Relaxed surfaces of Na2MoO4 (P-1)

Miller indices refer to the conventional cell with roughly a = 9.2 Å, b = 9.6 Å, c = 9.7 Å, alpha = 109.9°, beta = 108.5°, gamma = 101.8°. A slab's termination, or an adsorbate's site, needn't be the most stable one. Unless it was free, the lattice is the bulk crystal's, which may come from another functional.

A (1-10) slab (12 Mo, 24 Na and 48 O atoms), relaxed in r2SCAN with the first 42 atoms held:
84
Lattice="9.7037 0 0 -3.5013 10.1281 0 0 0 29.3414" pbc="T T F"
O 3.243 0.156 11.785
O 0.222 6.882 11.768
Mo 7.091 0.286 11.986
Na 4.782 7.059 11.955
O 7.063 7.537 11.992
O 8.802 0.727 12.203
O 1.814 3.754 12.321
Na -0.309 2.957 12.483
Na 5.974 3.688 12.494
O 8.012 4.778 12.471
O 3.333 8.747 12.527
Mo -1.297 6.503 12.568
Na -2.434 9.787 12.556
O 6.071 1.427 12.871
O 4.24 5.118 12.913
Na 1.558 7.638 13.492
Mo 2.82 4.356 13.634
Na 3.966 0.897 13.819
O -0.993 6.875 14.263
O 3.41 3 14.601
O 1.97 5.578 14.623
O 1.666 0.338 14.719
O 0.225 2.916 14.74
O 1.128 9.169 15.079
Na -0.331 5.019 15.522
Mo 0.816 1.56 15.707
Na -1.424 8.406 15.85
O 9.099 0.798 16.428
O 7.268 4.489 16.47
Na 7.365 2.227 16.847
Na 2.568 6.257 16.786
O 6.505 7.297 16.814
Mo 1.431 9.541 16.773
O 5.327 1.138 16.87
Na 3.944 2.959 16.858
O 1.821 2.161 17.021
O 4.537 5.189 17.138
O 2.774 8.507 17.349
Mo 6.248 5.63 17.355
Na 5.056 8.984 17.386
O 0.392 5.76 17.557
O -0.088 9.162 17.573
O 3.01 7.58 7.483
O 4.681 5.202 7.689
O 7.51 3.286 7.889
Na 2.516 9.491 8.428
Na 5.077 3.156 8.486
Mo 3.769 6.413 8.556
O 0.465 9.13 9.223
O -1.429 5.773 9.261
O 3.336 1.846 9.418
Mo 7.864 4.041 9.414
O 2.476 5.613 9.483
Na 0.586 6.824 9.51
Na 7.004 7.624 9.587
Na 9.051 0.944 9.654
O 4.817 7.331 9.681
O -2.229 9.943 9.801
Mo 2.99 0.223 10.042
O -0.451 3.132 10.123
Na 1.849 3.587 10.082
O 6.835 0.417 10.234
O 6.357 3.823 10.306
O 6.982 2.093 19.035
O 6.504 5.499 19.107
O 4.086 2.784 19.218
Na 1.786 2.329 19.259
Mo 0.646 5.693 19.299
O 2.363 6.101 19.54
Na 4.288 4.972 19.687
O 5.021 8.713 19.661
Na 2.834 8.42 19.754
Na -0.452 9.22 19.831
O 1.159 0.302 19.859
Mo 5.475 1.875 19.928
O 0.3 4.07 19.924
O 5.064 0.142 20.08
O -0.331 6.914 20.119
Mo 6.069 9.631 20.785
Na 8.263 2.76 20.855
Na 7.321 6.553 20.914
O 5.829 2.629 21.453
O 8.658 0.714 21.653
O -2.876 8.464 21.859

A (10-1) slab (12 Mo, 24 Na and 48 O atoms), relaxed in r2SCAN with the first 38 atoms held:
84
Lattice="9.6316 0 0 4.4316 9.757 0 0 0 29.8939" pbc="T T F"
Na 1.436 0.542 11.592
O 4.491 5.334 11.91
O 10.154 4.385 11.985
O 12.207 7.482 12.048
O 5.337 8.154 12.178
O 9.196 1.626 12.429
O 3.089 1.893 12.511
O 8.117 7.291 12.541
O 7.341 3.825 12.638
Na 12.056 9.714 12.727
Na 10.299 6.604 12.847
Mo 9.014 3.328 12.868
O 5.423 0.448 13.08
Na 5.561 4.525 13.816
Mo 4.081 1.287 13.859
Na 6.618 7.971 14.093
O 9.374 3.447 14.593
O 3.123 0.171 14.841
O 4.683 2.651 14.814
O 10.788 6.897 15.08
O 12.348 9.378 15.053
O 6.096 6.102 15.301
Na 8.852 1.577 15.801
Mo 11.39 8.262 16.035
Na 9.91 5.024 16.078
O 10.048 9.101 16.814
Na 5.172 2.944 17.047
Mo 6.456 6.22 17.026
Na 7.846 9.591 17.167
O 8.129 5.724 17.255
O 7.354 2.258 17.353
O 12.382 7.655 17.383
O 6.274 7.922 17.464
O 10.134 1.395 17.715
O 3.264 2.067 17.846
O 5.317 5.164 17.909
O 10.98 4.215 17.984
Na 4.403 9.007 18.302
O 3.094 2.101 7.487
O 4.585 4.59 7.473
O 7.93 0.96 7.745
Na 5.451 6.407 8.229
Mo 3.613 3.484 8.424
Na 2.15 0.402 8.457
O 2.218 4.328 9.138
Mo 8.314 1.346 9.373
O 10.01 0.867 9.635
Na 11.498 8.009 9.576
O 8.117 3.098 9.673
Na 9.725 4.674 9.668
O 4.036 7.254 9.709
O 4.545 2.919 9.848
O 6.802 6.366 10.068
O 9.559 7.003 10.145
O 7.671 9.161 10.296
O 7.178 0.376 10.391
Na 6.31 4.152 10.62
Na 4.979 0.939 10.811
Mo 7.984 7.475 10.793
Na 2.77 3.843 11.408
Mo 4.172 7.031 11.455
Mo 1.667 2.517 18.439
Na 3.069 5.706 18.486
Mo 7.487 2.074 19.1
Na 10.492 8.609 19.083
Na 9.161 5.397 19.274
O 8.292 9.173 19.503
O 7.8 0.387 19.598
O 5.911 2.546 19.749
O 8.668 3.183 19.825
O 10.925 6.63 20.046
O 1.804 2.295 20.185
Na 5.746 4.875 20.226
O 7.354 6.451 20.221
Na 3.973 1.54 20.318
O 5.461 8.681 20.259
Mo 7.157 8.202 20.521
O 3.621 5.22 20.756
Na 13.32 9.147 21.437
Mo 11.857 6.065 21.47
Na 10.02 3.141 21.665
O 7.541 8.588 22.149
O 10.886 4.958 22.421
O 12.377 7.448 22.407

A (01-1) slab (12 Mo, 24 Na and 48 O atoms), relaxed in r2SCAN with the first 42 atoms held:
84
Lattice="9.2092 0 0 -4.1458 9.8818 0 0 0 30.3067" pbc="T T F"
Na 3.741 6.371 11.711
Na 4.892 2.995 11.942
Mo 2.325 9.587 11.887
O 1.905 7.857 12.043
O -1.819 9.744 12.182
O -0.829 5.964 12.305
O 5.187 0.766 12.479
O 3.14 4.396 12.6
O 7.89 0.022 12.89
O 0.771 2.979 12.88
O 5.646 6.661 12.976
O 6.588 3.908 13.319
Mo -2.187 5.621 13.378
Na -3.525 8.921 13.389
Na 8.03 2.161 13.684
Mo 2.084 3.68 13.814
Na 0.731 6.88 13.822
Na 3.544 0.308 14.051
O 3.028 2.447 14.67
O 1.517 4.977 14.909
O -1.587 6.027 15.004
O 0.522 8.585 15.303
O -2.583 9.635 15.397
O 0.052 2.283 15.637
Na -0.464 4.423 16.256
Mo 0.996 1.05 16.493
Na -1.797 7.732 16.484
Na 4.259 2.569 16.622
Na 2.46 5.692 16.918
Mo 1.121 8.991 16.929
O 5.701 0.822 16.987
O 2.498 7.951 17.331
O 2.309 1.751 17.427
O 4.4 4.708 17.417
O -0.06 0.334 17.707
O 7.102 3.965 17.828
O -0.236 8.648 18.001
O 0.753 4.868 18.124
O 6.239 6.755 18.264
Na 7.397 1.736 18.365
Mo 5.819 5.025 18.419
Na 4.402 8.242 18.595
O 3.748 4.99 7.612
O 2.182 7.443 7.657
O 6.82 3.062 8.025
Na 1.415 9.294 8.456
Na 4.491 3.178 8.627
Mo 3.098 6.277 8.604
O -1.417 5.758 8.926
Na -2.732 7.582 8.962
Na 8.507 1.193 9.239
Mo 7.283 4.113 9.364
O 4.395 7.117 9.48
O 1.204 0.042 9.564
O -0.337 8.959 9.825
O 2.067 5.575 9.883
O 6.797 0.128 10.199
O -0.613 3.246 10.18
O 3.244 1.946 10.272
O 5.807 4.207 10.34
Na 0.195 6.736 10.421
Mo 2.676 0.266 10.505
Na 1.522 3.605 10.763
Na 1.558 1.125 19.544
Mo 0.404 4.464 19.801
Na -1.26 7.876 19.886
O 6.482 0.523 19.967
O -0.164 2.785 20.034
O 3.693 1.484 20.127
O 5.493 4.603 20.108
O -3.133 9.038 20.423
O -0.728 5.654 20.482
O 1.876 4.689 20.742
O 3.748 7.495 20.827
Mo 5.007 0.617 20.942
Na 3.782 3.537 21.067
Na 1.667 7.03 21.344
O 0.351 8.854 21.381
Na 7.799 1.553 21.679
Mo 5.046 8.335 21.703
Na 6.729 5.318 21.851
O 5.469 1.668 22.281
O 5.962 7.169 22.65
O 4.395 9.622 22.695

A (011) slab (18 Mo, 36 Na and 72 O atoms), relaxed in r2SCAN with the first 54 atoms held:
126
Lattice="9.2092 0 0 1.0968 15.7914 0 0 0 30.5594" pbc="T T F"
O 1.58 6.437 12.107
O 0.987 1.153 12.342
Na 6.495 5.596 12.349
Na 7.055 8.945 12.267
Na 6.421 13.636 12.567
O 5.191 11.687 12.741
O 2.214 12.658 12.879
Na 0.984 10.71 13.053
Na 9.023 2.958 13.271
O 5.321 7.401 13.278
O 4.472 14.462 13.363
Na 9.559 15.4 13.354
O 4.728 2.118 13.513
Na 2.824 0.861 13.837
O 6.704 4.162 14.093
Mo 3.158 13.547 14.089
O 7.462 1.466 14.227
O 7.863 14.047 14.304
Na 1.542 6.084 14.377
Mo 6.105 2.547 14.542
O 7.349 9.542 14.48
O 2.103 14.78 14.772
Na 5.707 11.126 14.896
Mo 4.901 7.603 15.003
O 0.6 4.095 15.145
O 9.045 7.312 15.168
O 0.843 9.973 15.213
O 3.482 6.609 15.347
O 4.49 9.27 15.392
O 3.725 12.486 15.415
Mo 8.633 8.979 15.556
Na 7.827 5.456 15.663
O 2.222 1.802 15.787
Mo 7.43 14.035 16.018
O 6.185 7.04 16.079
Na 2.783 10.497 16.183
O 5.671 2.535 16.256
O 6.072 15.116 16.332
Mo 1.167 3.035 16.471
O 6.83 12.42 16.467
Na 1.501 15.72 16.722
O 8.806 14.464 17.047
Na 3.975 1.181 17.206
O 9.062 2.12 17.196
O 8.213 9.18 17.281
Na 4.512 13.624 17.288
Na 3.341 5.872 17.506
O 2.111 3.924 17.68
O 8.343 4.894 17.818
Na 7.113 2.946 17.993
Na 7.039 10.985 18.21
O 3.338 15.429 18.217
Na 6.479 7.636 18.293
O 2.745 10.145 18.452
Na 8.473 12.208 8.089
O 3.788 4.763 8.236
O 6.551 5.702 8.222
O 8.211 14.405 8.447
Na 2.489 6.885 8.605
O 8.159 9.766 8.659
Na 2.039 3.581 8.948
Mo 5.156 5.353 9.196
Na 6.606 8.192 9.319
O 0.875 5.529 9.446
O 0.99 11.492 9.368
O 0.391 2.053 9.597
O 1.463 8.577 9.59
Na 4.522 14.089 9.556
Na 7.723 3.253 9.8
Mo 9.522 9.91 9.787
O 6.727 1.189 9.905
O 4.594 6.904 9.865
O 2.691 15.217 10.026
Mo 7.923 15.213 9.988
O 3.899 12.087 10.195
O 3.003 1.893 10.408
O 5.665 4.245 10.51
Mo 1.453 1.083 10.617
O 6.349 14.66 10.589
O 5.452 9.674 10.734
Na 1.737 13.207 10.674
Mo 9.45 5.978 11.036
O 8.088 7.132 10.997
Na 5.036 2.132 11.209
O 9.129 14.7 11.176
O 8.884 10.006 11.433
Mo 4.342 10.88 11.406
Na 3.452 7.805 11.643
O 8.699 4.506 11.672
O 2.936 9.988 11.998
O 1.389 6.594 18.562
Na 0.873 8.777 18.916
O 4.836 12.076 18.887
O 4.65 6.575 19.127
Mo 9.192 5.702 19.153
O 4.405 1.882 19.384
Na 8.498 14.45 19.351
Mo 4.085 10.604 19.524
O 5.446 9.449 19.563
O 8.082 6.908 19.825
Na 2.588 3.375 19.886
Mo 2.872 15.499 19.942
O 7.185 1.922 19.971
O 7.869 12.337 20.049
O 1.322 14.689 20.152
O 0.426 4.495 20.365
O 1.634 1.365 20.533
Mo 5.611 1.368 20.572
O 8.94 9.678 20.694
O 6.807 15.393 20.654
Mo 4.012 6.672 20.773
Na 5.812 13.329 20.76
Na 9.012 2.493 21.004
O 2.862 8.005 20.969
O 3.934 14.529 20.962
O 3.45 11.053 21.113
O 3.335 5.09 21.191
Na 6.928 8.389 21.241
Mo 8.378 11.229 21.364
Na 2.286 13.001 21.612
O 5.375 6.816 21.901
Na 1.836 9.697 21.954
O 5.324 2.177 22.112
O 6.983 10.88 22.337
O 9.746 11.819 22.323
Na 5.061 4.374 22.471

A (101) slab (18 Mo, 36 Na and 72 O atoms), relaxed in r2SCAN with the first 50 atoms held:
126
Lattice="9.6316 0 0 -1.4075 15.288 0 0 0 29.9845" pbc="T T F"
O 6.85 3.09 12.123
Na 2.257 1.261 12.288
O 1.308 7.667 12.279
Na 6.439 5.557 12.522
Na 1.017 9.997 12.585
O 6.147 7.887 12.827
Na 5.198 14.293 12.818
O 0.606 12.464 12.983
O 1.187 3.178 13.071
O 8.447 9.651 13.08
Na 4.46 11.141 13.154
Na 8.015 11.933 13.51
O 3.418 13.126 13.534
Mo 7.105 8.884 13.929
O 1.385 15.085 13.886
Mo 1.745 13.362 14.028
O 3.526 5.029 14.09
Na 2.245 6.946 14.246
O 2.589 10.318 14.249
Na 6.995 2.258 14.354
O 6.113 10.24 14.517
O 7.484 0.029 14.678
Mo 0.867 3.659 14.765
O 6.288 4.907 14.763
O 0.746 5.403 14.948
O 4.813 2.573 15.037
O 8.903 3.069 15.221
Mo 4.692 4.317 15.219
O 7.707 7.947 15.307
O 7.67 13.025 15.467
Na 8.196 5.719 15.63
Na 3.314 1.03 15.738
O 1.563 12.947 15.735
O 2.033 2.947 15.895
Mo 2.407 9.903 15.957
O 2.767 8.179 16.099
Mo 6.678 14.38 16.055
O 0.734 10.139 16.45
Na 5.768 11.332 16.475
Na -0.309 12.124 16.831
O 4.372 4.799 16.913
O 5.337 13.613 16.905
O 3.546 10.8 17.001
O 9.044 0.089 17.157
Na 8.585 8.971 17.166
Na 3.135 13.267 17.4
Na 8.752 2.42 17.463
O 4.251 0.31 17.705
Na 3.302 6.716 17.696
O 8.341 4.887 17.861
Na 4.168 2.764 7.926
O 9.364 0.439 7.967
O 2.14 2.015 8.163
O 3.675 4.93 8.204
Na 5.013 9.715 8.179
O 6.495 5.364 8.298
O 3.051 10.739 8.262
Na 7.65 3.515 8.485
Na 1.577 4.34 8.692
O 4.748 7.591 8.847
Mo 0.736 1.341 9.03
Mo 4.971 5.846 9.015
O 5.472 12.625 9.216
O 5.884 2.484 9.348
O -0.173 2.818 9.544
Na 4.175 14.372 9.51
Na -0.855 9.719 9.789
O -0.374 7.558 9.924
Mo 2.654 11.254 9.883
O 6.486 10.041 9.985
O 8.183 12.221 10.002
O 2.487 13.025 9.987
Mo 6.525 11.797 10.344
O 1.253 0.369 10.431
O 1.089 10.598 10.363
O 1.306 5.302 10.639
Na 0.33 13.361 10.714
O 4.944 5.477 10.755
Na 5.009 8.528 10.976
O 3.871 10.591 11.014
Mo 5.698 2.185 11.095
Mo 0.299 6.644 11.249
O 5.984 0.46 11.293
O 4.035 2.511 11.547
Na 9.114 3.636 11.634
Na 3.043 4.53 11.909
O 6.216 12.291 12.045
O 8.638 5.854 12.171
O 6.553 2.122 17.814
O 7.568 10.974 17.939
Na 2.517 3.446 18.076
Na 6.077 4.34 18.351
O 1.524 5.465 18.438
Mo 5.261 1.333 18.735
O -0.425 7.516 18.692
Mo -0.139 5.791 18.889
O 0.281 12.673 18.97
Na -0.858 14.736 19.008
O 0.615 2.499 19.229
O 4.254 2.675 19.346
Na 3.822 9.903 19.27
O 4.307 7.607 19.553
Mo 7.258 11.467 19.64
O 3.062 12.667 19.622
O 1.665 10.24 19.997
O 5.601 11.044 19.982
O 7.297 13.223 19.999
O 5.934 0.419 20.06
Mo 1.498 12.011 20.101
Na 5.006 13.545 20.196
O 5.732 5.159 20.441
Na -0.024 8.893 20.475
O -0.325 5.493 20.637
O 8.312 10.639 20.769
Mo 0.589 2.13 20.97
Mo 4.824 6.635 20.954
O 0.811 0.385 21.137
Na 3.982 3.636 21.293
Na 7.541 4.461 21.5
O 8.696 2.612 21.687
O 1.101 12.525 21.722
O 1.885 3.046 21.781
O 3.42 5.961 21.821
Na -0.861 13.55 21.806
O 5.827 7.538 22.018
Na 1.392 5.212 22.058

A (110) slab (18 Mo, 36 Na and 72 O atoms), relaxed in r2SCAN with the first 50 atoms held:
126
Lattice="9.7037 0 0 0.3561 14.6281 0 0 0 30.6771" pbc="T T F"
O 2.996 6.057 12.428
Na 8.502 4.555 12.47
Na 3.192 8.49 12.725
O 6.911 10.608 12.764
O 3.726 10.744 12.853
Na 7.446 12.862 12.892
Na 1.78 2.169 13.147
O 7.285 0.667 13.189
O 6.727 5.476 13.616
Na 1.163 12.823 13.623
Na 5.004 0.611 13.665
O 5.322 12.994 13.696
O 0.444 0.418 13.835
O 8.932 2.91 13.939
Mo 8.629 1.202 14.244
Mo 4.317 11.657 14.245
O 9.572 8.818 14.268
Na 2.79 5.407 14.654
O 8.828 12.804 14.712
Na 7.468 9.745 14.835
O 2.599 8.124 14.942
O 2.896 12.348 15.035
O 2.192 3.22 15.249
O 0.615 6.158 15.181
Mo 6.47 5.952 15.303
Mo 0.889 7.89 15.374
O 5.167 10.622 15.428
O 6.744 7.684 15.497
O 4.462 1.494 15.642
O 4.759 5.718 15.735
Na 9.595 4.096 15.842
O 8.234 1.038 15.965
Na 4.568 8.435 16.023
Mo 3.042 2.184 16.432
O 7.49 5.023 16.409
Mo 8.434 12.64 16.433
O 8.13 10.932 16.738
O 6.915 13.424 16.842
O 2.036 0.848 16.981
Na 2.354 13.231 17.012
Na 6.196 1.019 17.054
O 0.632 8.366 17.061
Na 5.578 11.673 17.531
O 9.777 13.175 17.488
Na 9.617 0.98 17.785
O 3.632 3.098 17.824
O 0.447 3.233 17.913
Na 4.166 5.351 17.952
O 4.362 7.784 18.249
Na 8.561 9.287 18.207
Na 1.137 6.022 7.834
Na 2.384 12.634 8.043
O 6.172 4.013 8.084
O 8.788 5.278 8.329
O 0.744 8.177 8.33
O 3.536 7.739 8.467
O 2.577 10.479 8.457
O 0.33 13.059 8.652
Na 4.533 5.743 8.783
Mo 2.258 8.831 8.991
Mo 7.416 4.533 9.178
O 2.684 1.74 9.368
Na 8.582 7.408 9.442
O 2.351 5.363 9.657
Na 5.956 12.916 9.692
O 3.541 13.527 9.833
O 5.321 0.692 10.003
Na 0.625 2.498 9.983
O 6.636 5.816 10.139
Mo 3.589 0.586 10.32
O 8.034 3.26 10.273
O 5.432 10.814 10.279
Mo 9.697 13.395 10.333
O 7.775 9.089 10.578
O 9.667 0.476 10.659
O 7.954 13.209 10.665
O 2.093 8.903 10.768
Na 3.08 11.368 10.767
Na 7.35 1.128 10.895
Mo 1.717 5.513 11.301
O 0.269 6.527 11.345
Mo 6.317 9.727 11.355
O 0.931 12.326 11.404
O 1.169 3.909 11.793
O 5.304 8.377 11.885
Na 9.677 8.966 11.902
O 3.343 0.916 12.048
Na 5.373 6.199 11.985
O 4.016 12.926 18.629
Na 1.986 7.643 18.692
Na 7.385 4.876 18.775
O 2.055 5.465 18.792
O 6.189 9.933 18.884
O 6.428 1.516 19.273
Mo 1.042 4.115 19.322
O 7.09 7.315 19.332
Mo 5.642 8.329 19.376
Na 9.713 12.713 19.782
Na 4.279 2.474 19.911
O 5.266 4.938 19.909
O 9.109 0.632 20.012
O 7.395 13.366 20.018
O 9.287 4.753 20.099
Mo 7.365 0.446 20.344
O 1.927 3.027 20.398
O 9.028 10.582 20.404
Mo 3.77 13.255 20.357
O 0.723 8.026 20.538
Na 6.733 11.344 20.694
O 2.037 13.15 20.674
O 3.818 0.315 20.844
Na 1.403 0.926 20.986
O 5.008 8.479 21.021
Na 8.481 6.434 21.236
O 4.674 12.102 21.309
Mo 9.646 9.309 21.499
Mo 5.101 5.011 21.686
Na 2.826 8.099 21.894
O 7.029 0.783 22.025
O 4.782 3.363 22.22
O 3.823 6.102 22.21
O 6.615 5.665 22.347
O 8.274 8.564 22.348
Na 4.975 1.208 22.634
O 1.186 9.829 22.593
Na 6.222 7.82 22.843
